Relaxed structures: amorphous As27Ge8Te58.5S6.5

A learned potential made each cell by melting and quenching, and set its density. DFT then relaxed only the atoms.

A cell of the glass (As22Ge6S5Te47), relaxed in r2SCAN-D3:
80
Lattice="13.8156 0 0 0 13.8156 0 0 0 13.8156" pbc="T T T"
As 7.908 5.125 0.528
Ge 0.095 12.585 0.478
S 13.434 10.386 0.642
S 3.304 6.094 0.683
As 2.927 10.199 0.682
As 0.868 2.654 0.773
Te 9.897 9.472 0.825
Te 10.009 13.436 0.783
Te 10.526 5.391 1.104
Ge 1.225 6.736 1.278
Te 7.345 2.881 1.786
S 4.816 9.834 1.912
Te 6.888 7.021 1.988
Te 12.355 0.178 2.13
Te 13.593 4.632 2.065
Te 6.257 13.487 2.053
Te 3.094 2.615 2.277
As 13.628 9.994 2.864
Te 11.763 8.136 2.97
As 8.591 10.299 2.988
As 8.67 12.813 2.953
As 1.634 8.305 3.206
Ge 4.881 11.637 3.252
Te 2.422 12.486 3.505
Te 9.306 2.39 3.75
As 10.445 4.887 3.891
Te 2.79 4.699 4.027
Te 8.601 6.489 4.498
Te 10.598 10.483 4.745
Te 5.932 3.999 5.022
Te 0.031 7.229 5.026
Te 0.954 2.846 5.416
Te 5.562 8.217 5.416
Te 6.109 10.969 5.448
As 4.176 1.39 5.51
Te 12.224 0.902 5.896
As 7.86 2.524 6.096
As 6.418 0.425 6.201
Te 2.671 13.106 6.171
Te 10.236 12.695 6.507
Te 1.876 6.391 7.127
Te 13.279 11.082 7.164
As 4.892 4.416 7.408
Te 11.539 4.636 7.414
Te 9.016 8.143 7.726
As 3.787 2.221 7.801
As 0.132 3.595 7.815
Te 6.231 8.001 8.111
Te 1.893 10.172 8.124
As 12.737 1.459 8.435
As 12.357 8.16 8.489
As 5.833 0.994 8.603
Te 7.146 4.164 8.765
Te 8.379 11.619 9.024
As 0.949 7.915 9.068
Te 1.232 0.308 9.245
Te 4.59 12.594 9.342
As 12.175 11.756 9.441
Te 11.881 5.909 9.822
Te 3.474 6.001 10.113
As 9.282 9.369 10.062
As 11.765 9.533 10.458
Te 9.636 13.503 10.539
As 0.412 12.126 10.78
Ge 5.833 5.086 10.88
Te 9.294 3.353 11.289
Te 7.391 7.122 11.325
Te 3.288 2.009 11.564
Te 7.557 1.168 11.805
Te 5.53 12.542 11.976
Te 1.156 3.628 12.13
Te 3.992 9.343 12.18
S 12.952 13.21 12.34
Ge 2.785 6.975 12.503
Te 5.284 3.495 12.902
S 0.632 7.402 12.979
Te 7.814 10.577 13.08
Te 11.26 3.318 13.19
Ge 6.339 8.405 13.388
Te 2.753 12.764 13.76

A cell of the glass (As22Ge7S5Te48), relaxed in r2SCAN-D3:
82
Lattice="13.926 0 0 0 13.926 0 0 0 13.926" pbc="T T T"
Te 13.76 10.604 0.134
Te 11.896 1.037 0.27
S 13.773 4.609 0.46
S 5.645 13.677 0.451
Ge 0.461 0.933 0.884
As 8.437 7.027 0.881
Te 3.336 9.104 1.23
Te 1.611 12.5 1.171
Te 10.009 11.275 1.265
As 7.556 0.517 1.407
As 7.385 5.165 2.187
Te 3.056 4.804 2.266
Te 5.878 9.223 2.343
Ge 0.563 4.097 2.547
As 0.102 7.629 2.461
Te 10.452 3.246 2.787
S 6.462 1.809 2.939
Te 10.069 7.51 2.92
S 0.436 1.894 2.962
Te 8.231 12.44 3.07
As 2.304 8.243 3.479
Te 5.917 6.8 3.665
Te 12.924 9.687 3.685
As 9.168 5.22 3.925
Te 3.909 12.982 3.93
Te 13.449 5.768 4.252
As 1.43 10.41 4.4
As 6.189 0.247 4.523
Te 11.352 13.369 4.484
Ge 10.941 1.989 5.019
Te 4.874 10.795 5.327
Te 6.374 3.871 5.594
Te 8.532 9.676 5.656
Te 13.802 13.151 5.752
As 2.961 1.824 5.913
S 2.753 4.108 5.904
Te 12.983 3.024 6.274
As 5.429 1.6 6.466
As 1.691 9.468 6.696
Te 4.403 7.059 6.923
Te 9.169 1.982 6.958
Te 8.334 11.95 7.146
As 7.802 7.619 7.201
Te 13.082 8.721 7.325
Te 10.18 6.599 7.628
As 13.278 0.909 7.725
Te 5.585 11.921 7.771
As 5.655 4.996 7.864
As 3.155 4.408 8.09
Te 2.138 11.665 8.088
As 10.819 0.321 8.204
As 12.056 11.039 8.283
Te 2.565 1.736 8.521
Te 1.101 6.653 8.486
As 7.313 8.902 9.312
Te 4.684 8.495 9.63
Ge 0.111 11.46 9.72
Te 10.521 10.262 10.252
Te 10.084 6.013 10.401
Te 10.888 1.68 10.46
Te 13.598 2.692 10.528
Te 5.603 2 10.732
Te 13.802 5.523 10.71
As 7.791 3.485 10.855
As 6.261 5.446 10.882
As 11.975 8.205 11.025
As 7.888 7.287 11.118
Te 0.35 13.567 11.203
Te 3.999 12.464 11.294
Te 0.695 9.578 11.494
Te 8.362 12.828 11.58
Ge 11.621 13.381 12.049
Te 2.9 5.993 12.052
Te 4.967 10.017 12.06
Ge 6.047 13.805 12.183
Te 2.362 1.868 13.24
Te 8.453 3.061 13.335
Te 5.388 5.637 13.331
Te 8.151 10.64 13.276
Te 10.159 5.401 13.603
Te 11.563 8.15 13.578
Ge 2.025 4.361 13.845

A cell of the glass (As22Ge6S6Te47), relaxed in r2SCAN-D3:
81
Lattice="13.8649 0 0 0 13.8649 0 0 0 13.8649" pbc="T T T"
Te 5.944 8.687 0.077
As 3.256 10.757 0.187
Ge 9.694 9.768 0.258
S 8.186 11.466 0.318
Te 12.492 6.747 0.417
Te 4.206 2.512 0.755
Te 8.26 4.932 1.283
Te 13.556 1.809 1.576
Te 11.023 2.93 1.705
Te 5.619 5.876 1.926
As 1.176 3.931 2.001
Te 3.051 0.332 2.232
Te 2.779 7.286 2.209
Te 11.347 12.499 2.511
Te 7.316 1.141 2.628
Te 13.812 8.816 2.615
Te 9.233 8.886 2.811
As 6.221 12.631 2.776
As 9.76 6.199 2.962
Ge 11.632 10.035 3.527
As 13.771 5.325 3.633
Te 1.288 11.013 3.66
Te 5.158 9.23 4.257
Te 3.278 2.253 4.382
As 2.209 5.996 4.396
As 7.935 11.837 4.444
Te 5.679 5.042 4.543
As 4.553 12.539 4.669
Te 11.175 0.365 4.819
Ge 8.188 5.746 4.857
Te 0.62 0.775 4.951
Ge 2.744 9.54 5.254
Te 8.3 0.336 5.577
Te 13.121 3.722 5.605
S 8.983 3.805 5.663
S 1.713 7.654 5.895
Te 11.984 9.65 6.05
As 6.108 11.077 5.957
Te 4.857 0.793 6.165
Te 11.866 6 6.673
Te 8.118 7.595 6.719
Te 2.676 4.17 6.936
Te 10.115 11.384 7.048
As 0.621 11.88 7.415
As 1.056 0.47 7.511
As 10.042 4.352 7.552
Te 2.967 10.687 7.581
Te 12.355 0.762 8.014
Te 4.521 6.328 8.083
Te 6.422 4.278 8.455
As 8.477 5.948 8.706
Te 8.999 1.681 8.94
As 9.173 9.768 8.943
S 10.794 8.18 9.07
Te 5.398 13.626 9.386
Te 2.939 2.928 9.537
Te 5.772 8.509 9.701
Te 0.202 11.602 10.004
Ge 3.09 5.404 10.208
Te 8.034 13.231 10.233
Te 13.145 4.962 10.279
S 1.16 6.55 10.326
As 4.082 11.723 10.734
Te 12.406 0.444 10.754
Te 10.44 11.033 10.92
Te 10.584 2.692 11.019
As 2.069 13.211 10.979
As 11.445 8.61 11.22
Ge 4.557 7.901 11.89
S 4.374 5.681 12.03
Te 2.26 9.085 12.268
Te 2.45 2.391 12.493
Te 9.251 7.776 12.529
As 6.827 10.752 12.519
As 13.372 3.663 12.593
As 4.915 12.276 12.976
As 11.183 4.576 13.513
Te 1.465 12.654 13.494
Te 6.674 1.566 13.773
As 0.85 5.361 13.832
Te 12.015 10.84 13.828

A cell of the glass (As22Ge7S5Te48), relaxed in r2SCAN-D3:
82
Lattice="13.926 0 0 0 13.926 0 0 0 13.926" pbc="T T T"
As 9.134 8.175 0.093
Te 2.337 11.917 0.08
Te 13.728 8.752 0.529
Te 4.55 5.023 0.685
Ge 9.217 11.883 0.958
Te 10.918 4.063 1.131
Te 2.681 1.594 1.248
Te 0.576 4.858 1.18
Te 5.83 7.393 1.278
As 9.068 2.272 1.412
Te 8.388 6.027 1.454
Te 10.568 0.077 1.725
As 0.183 2.23 1.675
Te 10.443 9.747 1.876
Te 6.788 11.68 1.965
As 2.798 5.237 2.608
Te 6.425 0.549 2.723
Te 2.795 12.439 2.843
As 3.134 2.897 3.517
Te 3.574 9.895 3.459
Te 6.717 3.489 3.817
Te 0.912 8.958 3.868
Te 0.631 2.612 4.252
Te 12.574 12.621 4.402
Te 10.978 4.338 4.546
Te 12.048 7.389 4.502
Te 9.089 2.328 4.869
Te 8.317 7.358 4.974
Te 5.036 13.817 5.063
Te 5.54 6.846 5.418
As 1.761 7.508 5.9
As 5.871 4.31 6.222
As 8.786 12.183 6.245
Te 6.604 10.667 6.348
Te 0.579 11.917 6.316
Te 11.39 0.322 6.381
Te 3.249 3.947 6.48
As 10.389 10.252 6.636
As 13.311 7.409 6.766
Te 6.796 1.002 7.086
As 8.388 8.847 7.142
Ge 11.457 4.675 7.164
S 13.624 5.256 7.376
Te 2.691 9.229 7.661
Ge 13.595 13.87 7.836
S 0.605 1.993 7.855
Te 3.471 13.127 7.879
Ge 2.835 1.792 8.042
As 8.081 5.247 8.017
S 11.201 2.721 8.283
As 6.559 7.152 8.527
Te 10.292 6.544 8.647
As 8.959 12.955 8.626
Te 10.607 10.914 9.151
Te 4.271 6.027 9.33
As 5.625 13.923 9.26
Te 0.487 9.149 9.447
As 6.915 11.795 9.471
As 7.855 3.475 9.726
S 13.25 13.199 9.97
As 10.288 3.522 10.209
Te 3.565 2.724 10.383
Te 4.195 9.986 10.712
Te 7.321 7.812 11.022
Te 10.338 1.117 11.329
Te 1.153 6.25 11.354
As 4.786 7.44 11.47
Te 3.033 0.269 11.631
Ge 0.421 0.431 11.616
As 1.724 9.968 11.644
Ge 7.157 12.345 11.939
Te 13.458 2.863 12.005
Te 7.82 4.536 12.16
Te 12.24 9.465 12.217
Te 10.914 7.063 12.431
S 9.22 11.748 12.635
Te 6.347 0.748 12.818
As 1.777 4.085 12.758
Ge 8.558 2.108 12.933
As 1.974 7.976 13.146
Te 5.504 10.814 13.354
Te 13.637 12.818 13.653

A cell of the glass (As22Ge6S5Te47), relaxed in r2SCAN-D3:
80
Lattice="13.8156 0 0 0 13.8156 0 0 0 13.8156" pbc="T T T"
Te 11.657 4.65 0.129
As 8.999 4.79 0.05
Te 13.18 8.485 0.091
S 7.738 8.17 0.201
Ge 9.336 9.79 0.295
Te 12.543 1.067 0.729
As 4.872 3.139 0.817
Te 8.19 12.031 0.934
Te 1.097 4.454 1.244
Te 2.415 1.936 1.321
Te 12.418 12.044 1.281
Te 11.202 8.97 1.961
Ge 7.676 7.3 2.254
Te 10.411 1.473 2.453
Te 5.186 6.493 2.485
Te 3.674 12.63 2.535
As 4.517 10.157 2.624
Te 6.249 1.989 2.676
Te 9.015 5.087 2.658
Ge 6.915 10.936 2.946
Te 1.668 6.006 3.454
Te 1.24 9.644 4.108
Te 11.728 3.189 4.15
Te 8.114 8.948 4.198
Te 10.871 11.794 4.431
S 6.858 12.567 4.57
As 0.893 12.201 4.819
As 5.958 5.627 4.894
As 12.114 7.36 4.893
As 5.766 3.119 4.976
As 3.275 12.881 5.162
Te 13.505 1.415 5.339
Te 3.235 2.612 5.255
Te 0.032 5.474 5.689
Ge 8.72 12.298 5.801
Te 9.89 6.411 5.994
Te 3.801 6.365 6.148
Ge 11.698 13.534 6.193
Te 3.934 10.54 6.251
S 12.291 8.904 6.504
As 0.709 9.12 6.643
Te 9.402 0.752 6.888
As 0.806 11.607 7.273
Te 8.721 10.301 7.505
As 3.461 2.777 7.923
S 12.573 12.383 7.927
Te 7.291 4.016 7.991
Te 11.309 5.389 8.108
Te 4.965 7.895 8.23
Te 5.836 1.685 8.379
Te 4.682 12.042 8.511
Te 1.899 0.797 8.577
As 13.599 2.433 8.889
Te 0.948 4.801 9.045
Ge 7.041 11.103 9.288
Te 11.731 7.666 9.64
As 8.224 7.327 9.796
Te 4.587 5.742 10.014
As 7.25 5.089 10.423
Te 2.339 10.084 10.442
Te 7.699 13.288 10.606
Te 6.482 9.059 10.871
Te 9.541 2.785 11.048
Te 0.093 11.556 11.201
As 11.729 4.214 11.346
As 13.35 2.31 11.377
S 3.111 2.846 11.547
As 9.978 7.132 11.496
As 1.246 4.149 11.63
Te 1.627 7.663 11.593
Te 10.225 13.035 11.647
Te 10.217 10.036 11.678
Te 4.202 13.231 12.219
As 2.213 0.934 12.35
Te 5.114 6.112 12.771
Te 6.291 1.586 12.971
As 8.909 2.357 13.589
As 3.138 7.57 13.793
Te 4.146 10.002 13.808
As 0.541 10.933 13.759

A cell of the glass (As22Ge7S5Te48), relaxed in r2SCAN-D3:
82
Lattice="13.926 0 0 0 13.926 0 0 0 13.926" pbc="T T T"
Te 3.011 3.418 0.127
Ge 7.335 7.659 0.143
As 13.412 4.862 0.222
Te 4.25 12.773 0.164
S 5.981 9.412 0.499
Te 12.885 2.287 0.688
As 1.838 13.649 0.656
Te 8.606 12 1.037
Te 9.164 2.718 1.622
Te 6.525 1.859 1.985
Te 4.727 6.093 1.979
S 8.533 7.167 1.984
As 2.819 2.035 2.338
S 12.79 5.601 2.301
Te 13.475 11.895 2.694
As 0.364 1.881 2.889
Ge 6.869 6.617 3.363
Te 1.916 8.682 3.479
Te 11.631 9.537 3.488
Te 10.392 0.067 3.683
Ge 13.818 4.155 3.692
Te 3.668 12.631 3.793
Te 7.77 10.55 4.002
As 3.374 3.56 4.246
S 1.834 5.177 4.238
Ge 1.545 11.127 4.241
As 6.568 2.142 4.564
As 13.595 8.032 4.64
Te 7.954 4.545 4.712
Te 10.365 7.085 4.777
Te 6.052 8.61 4.841
As 12.299 13.228 5.322
Te 8.334 0.502 5.542
Te 2.108 1.663 5.682
Te 12.306 3.702 5.733
Ge 11.58 10.886 5.791
Te 5.091 11.964 6.111
Te 9.083 10.822 6.604
As 1.148 11.068 6.724
As 13.318 9.37 6.808
Te 4.704 5.691 7.004
As 0.518 3.16 7.201
Te 3 9.26 7.239
As 7.213 4.843 7.28
Te 1.503 6.909 7.524
Te 10.56 6.917 7.503
Te 11.417 0.242 7.659
As 7.95 7.147 7.749
Te 3.931 13.354 8.156
As 13.842 0.944 8.322
Te 5.542 1.669 8.494
Te 6.642 10.121 9.253
Te 3.044 2.779 9.603
Ge 4.319 5.2 9.625
Te 9.836 10.547 9.6
Te 10.513 3.118 9.819
Te 12.548 11.263 9.769
As 7.878 6.687 10.212
Te 6.817 4.264 10.4
Te 1.909 6.828 10.474
Te 8.471 13.166 10.535
Te 12.812 1.738 10.627
Te 11.231 5.657 10.634
Te 5.599 7.961 10.646
Te 0.556 4.381 10.692
As 2.111 12.634 10.728
Te 2.91 10.185 10.982
Te 13.051 8.968 11.277
As 6.43 11.766 11.297
As 3.897 0.112 11.822
Te 7.264 1.182 12.47
As 1.987 1.42 12.711
S 8.805 8.672 12.71
Te 0.193 12.585 12.705
Ge 7.525 10.493 13.147
As 9.676 1.685 13.213
Te 10.966 5.609 13.357
Te 6.011 5.459 13.498
Te 2.012 7.111 13.477
As 13.91 10.065 13.532
As 2.448 9.688 13.565
Te 10.739 13.166 13.755
